Relaxed structures from a DFT study of interstitial S at the 1/2⟨110⟩ edge dislocation in Cu (Fm-3m)

They can include metastable forms and reference structures, such as a clean host or a free molecule. Learned potentials proposed many of the starting structures, and made any amorphous part.

The defect in the perfect supercell (Cu288S), relaxed in PBEsol with the first 36 atoms held:
289
Lattice="20.1574 0 0 10.0787 18.5157 0 0 0 8.7284" pbc="T T T"
Cu 10.079 6.172 0
Cu 17.638 12.344 0
Cu 20.157 12.344 0
Cu 22.677 12.344 0
Cu 8.819 8.229 0.727
Cu 11.339 8.229 0.727
Cu 18.898 14.401 0.727
Cu 15.118 10.287 1.455
Cu 25.197 10.287 1.455
Cu 20.157 16.458 1.455
Cu 8.819 6.172 2.182
Cu 18.898 12.344 2.182
Cu 21.417 12.344 2.182
Cu 7.559 8.229 2.91
Cu 10.079 8.229 2.91
Cu 20.157 14.401 2.91
Cu 6.299 10.287 3.637
Cu 13.858 10.287 3.637
Cu 10.079 6.172 4.364
Cu 17.638 12.344 4.364
Cu 20.157 12.344 4.364
Cu 22.677 12.344 4.364
Cu 8.819 8.229 5.092
Cu 11.339 8.229 5.092
Cu 18.898 14.401 5.092
Cu 15.118 10.287 5.819
Cu 25.197 10.287 5.819
Cu 20.157 16.458 5.819
Cu 8.819 6.172 6.546
Cu 18.898 12.344 6.546
Cu 21.417 12.344 6.546
Cu 7.559 8.229 7.274
Cu 10.079 8.229 7.274
Cu 20.157 14.401 7.274
Cu 6.299 10.287 8.001
Cu 13.858 10.287 8.001
Cu 17.638 0.014 0.017
Cu 5.041 6.175 0.001
Cu 7.56 6.174 0.002
Cu 12.596 6.169 0.006
Cu 15.121 6.168 0.005
Cu 7.556 12.318 0.013
Cu 10.081 12.31 0.017
Cu 12.604 12.321 0.007
Cu 25.162 18.493 0.002
Cu 18.452 2.482 0.529
Cu 16.184 2.044 0.735
Cu 3.886 2.065 0.728
Cu 6.339 2.062 0.727
Cu 8.822 2.058 0.73
Cu 11.306 2.056 0.732
Cu 13.772 2.054 0.729
Cu 1.519 2.186 0.692
Cu 6.298 8.228 0.726
Cu 13.858 8.226 0.728
Cu 23.94 8.24 0.722
Cu 16.373 8.255 0.719
Cu 18.899 8.266 0.712
Cu 21.424 8.256 0.716
Cu 8.815 14.348 0.749
Cu 11.349 14.35 0.744
Cu 13.867 14.392 0.724
Cu 16.384 14.4 0.72
Cu 21.413 14.399 0.727
Cu 23.928 14.394 0.727
Cu 26.44 14.371 0.732
S 19.874 1.138 1.197
Cu 20.142 4.166 1.425
Cu 17.636 10.304 1.447
Cu 20.16 10.301 1.447
Cu 12.616 16.435 1.447
Cu 15.135 16.456 1.444
Cu 17.647 16.457 1.447
Cu 5.068 4.132 1.464
Cu 7.569 4.12 1.462
Cu 10.073 4.118 1.463
Cu 12.573 4.119 1.469
Cu 15.062 4.135 1.476
Cu 2.567 4.188 1.466
Cu 17.526 4.313 1.527
Cu 7.557 10.274 1.461
Cu 10.08 10.272 1.464
Cu 12.601 10.276 1.461
Cu 22.682 10.299 1.451
Cu 10.081 16.378 1.473
Cu 25.174 16.443 1.459
Cu 27.679 16.386 1.457
Cu 22.667 16.453 1.453
Cu 3.817 0.005 2.166
Cu 6.316 0.001 2.174
Cu 8.822 0 2.178
Cu 11.325 -0.002 2.18
Cu 3.798 6.202 2.184
Cu 6.309 6.181 2.187
Cu 11.329 6.175 2.186
Cu 13.834 6.183 2.195
Cu 18.9 6.232 2.171
Cu 21.424 6.206 2.167
Cu 16.324 6.256 2.204
Cu 8.818 12.315 2.2
Cu 11.342 12.32 2.198
Cu 13.859 12.34 2.184
Cu 23.938 12.347 2.184
Cu 26.454 12.332 2.188
Cu 16.377 12.35 2.179
Cu 11.423 18.458 2.212
Cu 23.906 18.511 2.185
Cu 26.395 18.507 2.19
Cu 28.83 18.286 2.378
Cu 2.577 2.084 2.933
Cu 5.075 2.068 2.915
Cu 7.572 2.061 2.913
Cu 10.071 2.059 2.915
Cu 12.57 2.06 2.918
Cu 15.064 2.06 2.917
Cu 17.601 2.076 2.894
Cu 5.045 8.24 2.911
Cu 12.59 8.23 2.914
Cu 22.682 8.249 2.903
Cu 15.098 8.257 2.92
Cu 17.634 8.264 2.898
Cu 20.163 8.257 2.895
Cu 10.082 14.359 2.937
Cu 12.601 14.392 2.918
Cu 15.122 14.403 2.901
Cu 17.642 14.4 2.904
Cu 22.674 14.399 2.909
Cu 25.196 14.399 2.913
Cu 27.713 14.366 2.929
Cu 20.213 2.16 3.082
Cu 3.809 4.136 3.642
Cu 6.313 4.124 3.647
Cu 8.818 4.119 3.647
Cu 11.325 4.118 3.65
Cu 18.876 4.159 3.621
Cu 21.449 4.169 3.628
Cu 8.818 10.275 3.647
Cu 11.338 10.279 3.646
Cu 16.377 10.297 3.635
Cu 18.9 10.305 3.626
Cu 21.42 10.298 3.631
Cu 23.94 10.293 3.636
Cu 13.872 16.458 3.621
Cu 16.389 16.458 3.624
Cu 18.902 16.457 3.632
Cu 21.415 16.456 3.633
Cu 23.93 16.454 3.636
Cu 26.454 16.453 3.643
Cu 13.83 4.122 3.659
Cu 16.333 4.133 3.651
Cu 11.338 16.442 3.662
Cu 28.976 16.36 3.729
Cu 2.559 0.003 4.349
Cu 17.622 6.199 4.342
Cu 20.16 6.2 4.34
Cu 5.066 0 4.353
Cu 7.571 -0.001 4.357
Cu 5.05 6.182 4.37
Cu 7.564 6.177 4.368
Cu 12.586 6.175 4.376
Cu 15.098 6.18 4.381
Cu 22.69 6.197 4.357
Cu 7.559 12.328 4.378
Cu 10.08 12.325 4.384
Cu 12.599 12.339 4.373
Cu 15.121 12.344 4.359
Cu 25.195 12.343 4.365
Cu 10.083 18.502 4.4
Cu 20.154 18.513 4.361
Cu 22.657 18.512 4.363
Cu 25.158 18.509 4.375
Cu 27.651 18.512 4.43
Cu 1.294 2.071 5.141
Cu 3.815 2.065 5.089
Cu 6.319 2.061 5.092
Cu 8.82 2.058 5.095
Cu 11.322 2.059 5.096
Cu 13.823 2.057 5.097
Cu 16.324 2.06 5.051
Cu 18.876 2.064 5.104
Cu 6.302 8.232 5.093
Cu 13.853 8.229 5.098
Cu 16.373 8.236 5.087
Cu 21.418 8.248 5.079
Cu 23.941 8.238 5.09
Cu 18.896 8.263 5.063
Cu 8.82 14.361 5.138
Cu 11.342 14.392 5.113
Cu 13.873 14.393 5.081
Cu 16.388 14.398 5.082
Cu 21.414 14.399 5.09
Cu 23.931 14.396 5.09
Cu 26.451 14.39 5.095
Cu 2.543 4.135 5.807
Cu 5.052 4.121 5.827
Cu 7.562 4.119 5.828
Cu 10.074 4.117 5.829
Cu 12.587 4.117 5.835
Cu 15.107 4.114 5.841
Cu 17.619 4.137 5.782
Cu 20.165 4.122 5.775
Cu 7.558 10.276 5.824
Cu 10.079 10.273 5.826
Cu 12.6 10.276 5.822
Cu 17.637 10.297 5.809
Cu 20.159 10.298 5.81
Cu 22.678 10.293 5.814
Cu 12.639 16.436 5.803
Cu 25.184 16.449 5.819
Cu 27.692 16.427 5.848
Cu 15.142 16.452 5.802
Cu 17.649 16.455 5.809
Cu 22.669 16.451 5.814
Cu 10.091 16.446 5.874
Cu 3.785 6.179 6.547
Cu 16.378 6.171 6.548
Cu 18.898 6.237 6.484
Cu 21.417 6.189 6.521
Cu 13.872 12.325 6.54
Cu 16.385 12.344 6.542
Cu 23.933 12.343 6.546
Cu 26.449 12.331 6.548
Cu 11.413 18.504 6.477
Cu 13.903 18.509 6.527
Cu 16.403 18.512 6.535
Cu 18.903 18.513 6.541
Cu 21.406 18.512 6.543
Cu 23.907 18.504 6.547
Cu 28.943 18.495 6.524
Cu 6.304 6.176 6.551
Cu 11.334 6.173 6.552
Cu 13.854 6.17 6.558
Cu 8.816 12.309 6.565
Cu 11.343 12.316 6.554
Cu 26.414 18.494 6.571
Cu 17.543 2.046 7.15
Cu 2.571 2.059 7.246
Cu 15.062 2.048 7.261
Cu 5.073 2.057 7.266
Cu 7.572 2.058 7.274
Cu 10.072 2.057 7.276
Cu 12.568 2.054 7.274
Cu 20.135 2.054 7.3
Cu 5.041 8.231 7.273
Cu 12.599 8.224 7.278
Cu 15.117 8.228 7.273
Cu 22.677 8.238 7.263
Cu 17.637 8.254 7.255
Cu 20.16 8.253 7.256
Cu 10.082 14.343 7.292
Cu 12.638 14.338 7.26
Cu 15.138 14.392 7.262
Cu 17.646 14.398 7.269
Cu 22.671 14.396 7.272
Cu 25.187 14.395 7.274
Cu 27.694 14.353 7.286
Cu 18.913 4.274 7.876
Cu 3.789 4.119 8.004
Cu 6.305 4.118 8.008
Cu 8.818 4.117 8.009
Cu 11.332 4.114 8.01
Cu 13.855 4.11 8.015
Cu 16.401 4.097 8.027
Cu 21.426 4.154 7.962
Cu 8.819 10.27 8.01
Cu 11.341 10.272 8.006
Cu 16.378 10.294 7.994
Cu 18.899 10.301 7.99
Cu 21.42 10.296 7.993
Cu 23.936 10.285 7.996
Cu 11.437 16.307 7.97
Cu 13.904 16.438 7.986
Cu 23.923 16.446 7.997
Cu 26.438 16.447 8.018
Cu 28.926 16.351 8.002
Cu 16.4 16.453 7.989
Cu 18.904 16.455 7.996
Cu 21.413 16.452 7.998
Cu 10.191 18.189 8.475
Cu 17.634 6.233 8.712
Cu 20.167 6.223 8.709
Cu 22.683 6.197 8.714
Cu 15.121 12.343 8.726
Cu 25.19 12.335 8.727
Cu 12.664 18.492 8.697
Cu 15.159 18.51 8.713
Cu 17.654 18.512 8.722
Cu 20.154 18.512 8.724
Cu 22.656 18.505 8.726

The defect in the perfect supercell (Cu288S), relaxed in PBEsol with the first 42 atoms held:
289
Lattice="20.1574 0 0 10.0787 18.5157 0 0 0 8.7284" pbc="T T T"
Cu 10.079 6.172 0
Cu 17.638 12.344 0
Cu 20.157 12.344 0
Cu 22.677 12.344 0
Cu 8.819 8.229 0.727
Cu 11.339 8.229 0.727
Cu 18.898 14.401 0.727
Cu 21.417 14.401 0.727
Cu 10.079 4.115 1.455
Cu 15.118 10.287 1.455
Cu 25.197 10.287 1.455
Cu 20.157 16.458 1.455
Cu 11.339 6.172 2.182
Cu 18.898 12.344 2.182
Cu 21.417 12.344 2.182
Cu 7.559 8.229 2.91
Cu 10.079 8.229 2.91
Cu 12.598 8.229 2.91
Cu 20.157 14.401 2.91
Cu 6.299 10.287 3.637
Cu 13.858 10.287 3.637
Cu 10.079 6.172 4.364
Cu 17.638 12.344 4.364
Cu 20.157 12.344 4.364
Cu 22.677 12.344 4.364
Cu 8.819 8.229 5.092
Cu 11.339 8.229 5.092
Cu 18.898 14.401 5.092
Cu 21.417 14.401 5.092
Cu 10.079 4.115 5.819
Cu 15.118 10.287 5.819
Cu 25.197 10.287 5.819
Cu 20.157 16.458 5.819
Cu 11.339 6.172 6.546
Cu 18.898 12.344 6.546
Cu 21.417 12.344 6.546
Cu 7.559 8.229 7.274
Cu 10.079 8.229 7.274
Cu 12.598 8.229 7.274
Cu 20.157 14.401 7.274
Cu 6.299 10.287 8.001
Cu 13.858 10.287 8.001
Cu 5.04 6.174 0.003
Cu 7.561 6.173 0.003
Cu 12.597 6.171 0.002
Cu 15.119 6.171 0.006
Cu 7.556 12.317 0.009
Cu 10.08 12.308 0.014
Cu 12.604 12.318 0.008
Cu 18.487 2.381 0.642
Cu 3.933 2.063 0.729
Cu 6.362 2.061 0.726
Cu 8.833 2.057 0.727
Cu 11.316 2.055 0.728
Cu 13.781 2.055 0.727
Cu 16.196 2.052 0.732
Cu 1.616 2.3 0.681
Cu 6.298 8.228 0.726
Cu 13.858 8.228 0.726
Cu 23.94 8.246 0.722
Cu 16.375 8.25 0.721
Cu 18.898 8.261 0.716
Cu 21.421 8.259 0.716
Cu 8.814 14.346 0.746
Cu 11.348 14.345 0.744
Cu 13.868 14.389 0.722
Cu 16.385 14.399 0.72
Cu 23.931 14.396 0.724
Cu 26.447 14.383 0.727
S 20.083 1.12 1.08
Cu 20.152 4.171 1.43
Cu 17.636 10.302 1.449
Cu 20.159 10.301 1.449
Cu 22.68 10.301 1.45
Cu 12.621 16.429 1.445
Cu 15.139 16.454 1.444
Cu 17.648 16.456 1.446
Cu 22.669 16.454 1.45
Cu 5.084 4.138 1.47
Cu 7.578 4.122 1.463
Cu 12.577 4.119 1.465
Cu 15.065 4.136 1.475
Cu 2.601 4.247 1.491
Cu 17.536 4.283 1.512
Cu 7.558 10.275 1.46
Cu 10.079 10.273 1.463
Cu 12.6 10.276 1.46
Cu 10.082 16.382 1.465
Cu 25.179 16.448 1.451
Cu 27.695 16.416 1.453
Cu 3.828 0.005 2.164
Cu 6.323 0.001 2.174
Cu 8.828 0 2.176
Cu 11.332 -0.002 2.177
Cu 16.33 -0.001 2.173
Cu 3.814 6.227 2.193
Cu 6.316 6.184 2.189
Cu 8.826 6.176 2.184
Cu 13.84 6.183 2.192
Cu 16.334 6.242 2.202
Cu 18.896 6.223 2.175
Cu 21.421 6.216 2.172
Cu 8.818 12.319 2.198
Cu 11.34 12.321 2.198
Cu 13.859 12.339 2.183
Cu 16.378 12.349 2.179
Cu 23.938 12.348 2.182
Cu 26.456 12.337 2.185
Cu 11.446 18.437 2.249
Cu 23.914 18.513 2.178
Cu 28.862 18.39 2.301
Cu 2.58 2.089 2.935
Cu 5.085 2.07 2.918
Cu 7.579 2.062 2.913
Cu 10.077 2.059 2.912
Cu 12.574 2.06 2.915
Cu 15.067 2.063 2.92
Cu 17.581 2.083 2.927
Cu 5.05 8.248 2.915
Cu 15.104 8.253 2.918
Cu 17.634 8.258 2.903
Cu 20.159 8.255 2.899
Cu 22.681 8.254 2.904
Cu 10.08 14.369 2.935
Cu 12.601 14.389 2.917
Cu 15.122 14.403 2.9
Cu 17.642 14.4 2.904
Cu 22.674 14.399 2.906
Cu 25.194 14.4 2.905
Cu 27.715 14.381 2.922
Cu 20.166 2.138 3.034
Cu 3.815 4.139 3.65
Cu 8.824 4.12 3.643
Cu 11.329 4.119 3.644
Cu 18.876 4.152 3.625
Cu 21.437 4.154 3.625
Cu 8.818 10.278 3.646
Cu 11.338 10.279 3.645
Cu 16.377 10.295 3.636
Cu 18.898 10.301 3.63
Cu 21.418 10.3 3.63
Cu 23.939 10.295 3.636
Cu 13.873 16.458 3.621
Cu 16.39 16.458 3.624
Cu 18.903 16.457 3.631
Cu 21.415 16.456 3.631
Cu 23.928 16.455 3.63
Cu 26.446 16.454 3.63
Cu 6.319 4.126 3.652
Cu 13.833 4.123 3.655
Cu 16.335 4.137 3.655
Cu 11.341 16.433 3.67
Cu 28.976 16.41 3.689
Cu 20.158 6.193 4.347
Cu 2.574 0.003 4.359
Cu 5.073 0.001 4.355
Cu 7.576 -0.001 4.356
Cu 5.054 6.184 4.375
Cu 7.568 6.178 4.371
Cu 12.589 6.177 4.373
Cu 15.1 6.182 4.379
Cu 17.625 6.193 4.351
Cu 22.687 6.193 4.353
Cu 7.559 12.335 4.373
Cu 10.079 12.33 4.382
Cu 12.599 12.338 4.372
Cu 15.122 12.344 4.359
Cu 25.194 12.343 4.361
Cu 10.083 18.507 4.382
Cu 20.157 18.513 4.359
Cu 22.661 18.513 4.358
Cu 25.165 18.512 4.363
Cu 27.659 18.514 4.384
Cu 1.279 2.07 5.118
Cu 3.82 2.065 5.083
Cu 6.324 2.062 5.093
Cu 8.825 2.058 5.092
Cu 11.327 2.058 5.092
Cu 13.829 2.058 5.095
Cu 16.332 2.061 5.075
Cu 18.88 2.067 5.112
Cu 6.303 8.232 5.095
Cu 13.854 8.231 5.096
Cu 16.374 8.235 5.088
Cu 21.418 8.248 5.076
Cu 23.94 8.235 5.089
Cu 18.897 8.252 5.073
Cu 8.819 14.382 5.122
Cu 11.342 14.39 5.115
Cu 13.874 14.392 5.079
Cu 16.388 14.398 5.081
Cu 23.93 14.396 5.085
Cu 26.445 14.39 5.084
Cu 2.538 4.134 5.801
Cu 5.052 4.12 5.832
Cu 7.566 4.12 5.829
Cu 12.59 4.117 5.831
Cu 15.106 4.117 5.838
Cu 17.619 4.133 5.796
Cu 20.158 4.116 5.793
Cu 7.558 10.277 5.822
Cu 10.079 10.273 5.824
Cu 12.6 10.277 5.82
Cu 17.638 10.294 5.811
Cu 20.158 10.296 5.811
Cu 22.677 10.293 5.813
Cu 12.641 16.434 5.805
Cu 27.683 16.43 5.821
Cu 15.143 16.452 5.802
Cu 17.65 16.455 5.808
Cu 22.668 16.452 5.811
Cu 25.178 16.45 5.81
Cu 10.086 16.454 5.872
Cu 3.783 6.176 6.548
Cu 16.377 6.173 6.549
Cu 18.898 6.21 6.506
Cu 21.418 6.199 6.515
Cu 13.875 12.321 6.538
Cu 16.386 12.343 6.542
Cu 23.932 12.343 6.544
Cu 26.444 12.324 6.542
Cu 11.413 18.506 6.466
Cu 13.904 18.508 6.534
Cu 16.407 18.511 6.535
Cu 18.907 18.513 6.54
Cu 21.41 18.512 6.54
Cu 23.91 18.506 6.54
Cu 26.416 18.501 6.549
Cu 28.919 18.5 6.484
Cu 6.305 6.175 6.554
Cu 8.823 6.174 6.551
Cu 13.854 6.173 6.556
Cu 8.815 12.311 6.555
Cu 11.344 12.312 6.552
Cu 2.58 2.061 7.22
Cu 17.566 2.057 7.197
Cu 20.151 2.038 7.319
Cu 5.082 2.055 7.263
Cu 7.579 2.058 7.271
Cu 10.077 2.057 7.272
Cu 12.573 2.054 7.27
Cu 15.069 2.051 7.263
Cu 5.04 8.23 7.273
Cu 15.118 8.229 7.273
Cu 17.638 8.247 7.258
Cu 20.159 8.249 7.257
Cu 22.677 8.243 7.261
Cu 10.081 14.335 7.284
Cu 12.644 14.327 7.257
Cu 27.68 14.334 7.267
Cu 15.139 14.392 7.261
Cu 17.647 14.398 7.269
Cu 22.67 14.396 7.271
Cu 25.182 14.393 7.267
Cu 18.896 4.214 7.926
Cu 21.425 4.186 7.947
Cu 3.782 4.114 8.011
Cu 6.306 4.116 8.009
Cu 8.821 4.116 8.005
Cu 11.334 4.115 8.005
Cu 13.853 4.112 8.012
Cu 16.384 4.106 8.022
Cu 8.818 10.271 8.007
Cu 11.34 10.271 8.006
Cu 16.379 10.291 7.995
Cu 18.898 10.298 7.992
Cu 21.419 10.297 7.993
Cu 23.937 10.288 7.996
Cu 11.451 16.284 7.965
Cu 28.886 16.301 7.976
Cu 13.905 16.441 7.989
Cu 23.921 16.448 7.993
Cu 26.425 16.443 8.002
Cu 16.401 16.452 7.989
Cu 18.905 16.455 7.996
Cu 21.413 16.453 7.997
Cu 10.119 18.104 8.406
Cu 17.633 6.221 8.715
Cu 20.16 6.217 8.71
Cu 22.682 6.212 8.714
Cu 15.122 12.341 8.725
Cu 25.193 12.339 8.726
Cu 12.64 18.502 8.697
Cu 15.158 18.506 8.713
Cu 17.657 18.51 8.721
Cu 20.157 18.511 8.722
Cu 22.659 18.507 8.722
Cu 25.162 18.497 8.719
Cu 27.7 18.51 8.715

The defect in the perfect supercell (Cu288S), relaxed in PBEsol with the first 44 atoms held:
289
Lattice="20.1574 0 0 10.0787 18.5157 0 0 0 8.7284" pbc="T T T"
Cu 10.079 0 0
Cu 7.559 6.172 0
Cu 10.079 6.172 0
Cu 12.598 6.172 0
Cu 20.157 12.344 0
Cu 10.079 4.115 1.455
Cu 17.638 10.287 1.455
Cu 20.157 10.287 1.455
Cu 22.677 10.287 1.455
Cu 20.157 16.458 1.455
Cu 8.819 6.172 2.182
Cu 11.339 6.172 2.182
Cu 18.898 12.344 2.182
Cu 21.417 12.344 2.182
Cu 10.079 2.057 2.91
Cu 5.039 8.229 2.91
Cu 15.118 8.229 2.91
Cu 20.157 14.401 2.91
Cu 8.819 4.115 3.637
Cu 11.339 4.115 3.637
Cu 18.898 10.287 3.637
Cu 21.417 10.287 3.637
Cu 10.079 0 4.364
Cu 7.559 6.172 4.364
Cu 10.079 6.172 4.364
Cu 12.598 6.172 4.364
Cu 20.157 12.344 4.364
Cu 10.079 4.115 5.819
Cu 17.638 10.287 5.819
Cu 20.157 10.287 5.819
Cu 22.677 10.287 5.819
Cu 20.157 16.458 5.819
Cu 8.819 6.172 6.546
Cu 11.339 6.172 6.546
Cu 18.898 12.344 6.546
Cu 21.417 12.344 6.546
Cu 10.079 2.057 7.274
Cu 5.039 8.229 7.274
Cu 15.118 8.229 7.274
Cu 20.157 14.401 7.274
Cu 8.819 4.115 8.001
Cu 11.339 4.115 8.001
Cu 18.898 10.287 8.001
Cu 21.417 10.287 8.001
Cu 5.072 0.003 0.002
Cu 7.575 0.003 0.005
Cu 12.581 0.001 0.005
Cu 15.083 0 0.006
Cu 5.043 6.172 0.003
Cu 15.114 6.171 0.004
Cu 7.55 12.323 0.012
Cu 10.08 12.324 0.018
Cu 12.611 12.323 0.012
Cu 1.261 2.1 0.678
Cu 3.792 2.062 0.735
Cu 6.309 2.061 0.735
Cu 8.822 2.06 0.732
Cu 11.333 2.058 0.732
Cu 13.846 2.058 0.738
Cu 16.363 2.058 0.74
Cu 18.895 2.087 0.687
Cu 6.296 8.22 0.728
Cu 8.818 8.216 0.734
Cu 11.339 8.216 0.734
Cu 13.861 8.22 0.728
Cu 16.384 8.222 0.72
Cu 18.899 8.237 0.717
Cu 21.417 8.238 0.717
Cu 23.932 8.223 0.721
Cu 8.801 14.363 0.741
Cu 11.361 14.364 0.74
Cu 13.9 14.378 0.71
Cu 16.403 14.392 0.709
Cu 18.907 14.398 0.721
Cu 21.412 14.397 0.721
Cu 23.917 14.39 0.712
Cu 26.421 14.376 0.714
Cu 10.077 16.379 1.341
Cu 2.521 4.133 1.441
Cu 17.636 4.128 1.444
Cu 20.157 4.146 1.427
Cu 15.133 10.262 1.446
Cu 25.184 10.264 1.448
Cu 12.658 16.432 1.433
Cu 25.151 16.447 1.446
Cu 27.657 16.427 1.431
Cu 15.167 16.452 1.444
Cu 17.66 16.456 1.449
Cu 22.656 16.454 1.45
Cu 5.042 4.116 1.459
Cu 7.563 4.117 1.458
Cu 12.595 4.116 1.459
Cu 15.115 4.113 1.462
Cu 7.555 10.259 1.46
Cu 10.079 10.26 1.465
Cu 12.604 10.258 1.461
Cu 1.374 0.113 2.073
Cu 18.782 0.089 2.097
Cu 3.827 0 2.193
Cu 6.321 0.003 2.186
Cu 8.825 0.002 2.184
Cu 11.329 0 2.184
Cu 13.833 0 2.188
Cu 3.78 6.178 2.178
Cu 6.298 6.168 2.183
Cu 13.859 6.167 2.184
Cu 16.377 6.177 2.179
Cu 18.896 6.196 2.164
Cu 21.419 6.197 2.164
Cu 8.816 12.296 2.191
Cu 11.342 12.294 2.189
Cu 13.9 12.278 2.164
Cu 16.396 12.334 2.172
Cu 23.921 12.332 2.175
Cu 26.42 12.284 2.169
Cu 26.405 18.512 2.198
Cu 2.541 2.098 2.911
Cu 5.058 2.067 2.913
Cu 7.567 2.061 2.914
Cu 12.588 2.06 2.917
Cu 15.097 2.063 2.918
Cu 17.614 2.091 2.916
Cu 20.154 2.133 2.899
Cu 7.556 8.214 2.914
Cu 10.078 8.215 2.915
Cu 12.601 8.214 2.915
Cu 17.636 8.241 2.902
Cu 20.157 8.244 2.9
Cu 22.679 8.242 2.902
Cu 12.696 14.245 2.858
Cu 10.083 14.341 2.933
Cu 27.63 14.258 2.869
Cu 15.169 14.381 2.89
Cu 17.658 14.396 2.9
Cu 22.659 14.395 2.902
Cu 25.152 14.379 2.893
S 10.112 17.417 3.295
Cu 3.788 4.133 3.636
Cu 6.305 4.12 3.64
Cu 13.852 4.118 3.643
Cu 16.368 4.13 3.64
Cu 18.888 4.172 3.618
Cu 21.423 4.172 3.616
Cu 6.296 10.269 3.643
Cu 8.816 10.255 3.648
Cu 11.34 10.256 3.648
Cu 13.862 10.267 3.643
Cu 16.378 10.29 3.637
Cu 23.938 10.291 3.638
Cu 14.028 16.461 3.633
Cu 16.448 16.46 3.637
Cu 18.917 16.459 3.636
Cu 21.402 16.458 3.636
Cu 23.874 16.456 3.637
Cu 26.302 16.454 3.635
Cu 11.726 16.158 3.704
Cu 28.617 16.19 3.687
Cu 20.157 6.209 4.349
Cu 2.539 0.01 4.381
Cu 5.074 0.017 4.374
Cu 7.577 0.008 4.369
Cu 12.579 0.006 4.369
Cu 15.079 0.011 4.377
Cu 17.605 0.012 4.391
Cu 5.043 6.179 4.367
Cu 15.114 6.177 4.367
Cu 17.631 6.201 4.355
Cu 22.681 6.202 4.354
Cu 7.555 12.301 4.379
Cu 10.078 12.298 4.382
Cu 12.604 12.298 4.378
Cu 15.118 12.345 4.359
Cu 17.64 12.345 4.362
Cu 22.676 12.343 4.363
Cu 25.198 12.343 4.361
Cu 20.137 0.425 4.705
Cu 3.816 2.074 5.092
Cu 6.317 2.067 5.099
Cu 8.824 2.061 5.095
Cu 11.33 2.06 5.096
Cu 13.835 2.064 5.102
Cu 16.332 2.074 5.099
Cu 1.36 2.226 5.118
Cu 18.784 2.234 5.124
Cu 6.3 8.228 5.098
Cu 8.818 8.218 5.1
Cu 11.338 8.218 5.1
Cu 13.856 8.226 5.098
Cu 16.375 8.239 5.089
Cu 18.896 8.245 5.085
Cu 21.418 8.246 5.084
Cu 23.94 8.239 5.089
Cu 13.855 14.408 5.073
Cu 16.384 14.403 5.081
Cu 18.902 14.4 5.088
Cu 21.416 14.399 5.088
Cu 23.932 14.401 5.083
Cu 26.458 14.403 5.08
Cu 8.814 14.322 5.151
Cu 11.342 14.312 5.159
Cu 5.056 4.124 5.825
Cu 7.567 4.119 5.821
Cu 12.589 4.118 5.823
Cu 15.097 4.124 5.83
Cu 2.56 4.188 5.827
Cu 17.591 4.191 5.833
Cu 20.155 4.183 5.806
Cu 7.56 10.272 5.832
Cu 10.078 10.267 5.835
Cu 12.598 10.271 5.834
Cu 15.117 10.289 5.82
Cu 25.197 10.288 5.82
Cu 10.083 16.48 5.776
Cu 15.165 16.464 5.828
Cu 17.661 16.461 5.822
Cu 22.656 16.458 5.82
Cu 25.155 16.461 5.829
Cu 12.665 16.457 5.886
Cu 27.657 16.455 5.876
Cu 3.821 0.013 6.545
Cu 8.826 0.003 6.549
Cu 11.329 0.002 6.549
Cu 3.794 6.196 6.55
Cu 6.305 6.173 6.549
Cu 13.85 6.173 6.55
Cu 18.892 6.204 6.538
Cu 21.42 6.205 6.536
Cu 13.86 12.343 6.544
Cu 16.382 12.343 6.537
Cu 23.933 12.342 6.539
Cu 26.455 12.341 6.545
Cu 1.325 0.013 6.618
Cu 6.326 0.009 6.552
Cu 13.829 0.005 6.555
Cu 16.332 0.008 6.553
Cu 18.824 0.009 6.628
Cu 16.361 6.197 6.552
Cu 8.819 12.314 6.58
Cu 11.339 12.31 6.584
Cu 20.152 2.059 7.215
Cu 2.557 2.086 7.274
Cu 5.06 2.065 7.283
Cu 7.569 2.063 7.281
Cu 12.586 2.06 7.283
Cu 15.093 2.064 7.288
Cu 17.595 2.082 7.283
Cu 7.559 8.223 7.28
Cu 10.079 8.22 7.281
Cu 12.598 8.223 7.282
Cu 17.637 8.239 7.269
Cu 20.157 8.243 7.267
Cu 22.677 8.239 7.268
Cu 10.08 14.4 7.299
Cu 12.617 14.384 7.294
Cu 15.131 14.399 7.256
Cu 17.646 14.399 7.263
Cu 22.671 14.396 7.264
Cu 25.186 14.396 7.26
Cu 27.701 14.382 7.294
Cu 3.792 4.126 8.008
Cu 6.308 4.119 8.008
Cu 13.848 4.118 8.01
Cu 16.363 4.124 8.011
Cu 18.895 4.126 7.974
Cu 21.417 4.13 7.97
Cu 6.297 10.281 8.004
Cu 8.819 10.267 8.018
Cu 11.34 10.266 8.019
Cu 13.862 10.281 8.004
Cu 16.383 10.284 7.997
Cu 23.933 10.283 7.997
Cu 11.356 16.448 7.982
Cu 28.96 16.446 7.981
Cu 13.903 16.455 8.013
Cu 16.406 16.458 7.997
Cu 18.908 16.457 8
Cu 21.41 16.457 8
Cu 23.911 16.454 7.999
Cu 26.416 16.451 8.01
Cu 2.579 0.002 8.716
Cu 17.579 -0.002 8.727
Cu 20.155 0.008 8.712
Cu 17.639 6.176 8.717
Cu 20.157 6.185 8.709
Cu 22.676 6.178 8.717
Cu 15.136 12.333 8.714
Cu 17.648 12.339 8.72
Cu 22.669 12.338 8.722
Cu 25.182 12.332 8.717
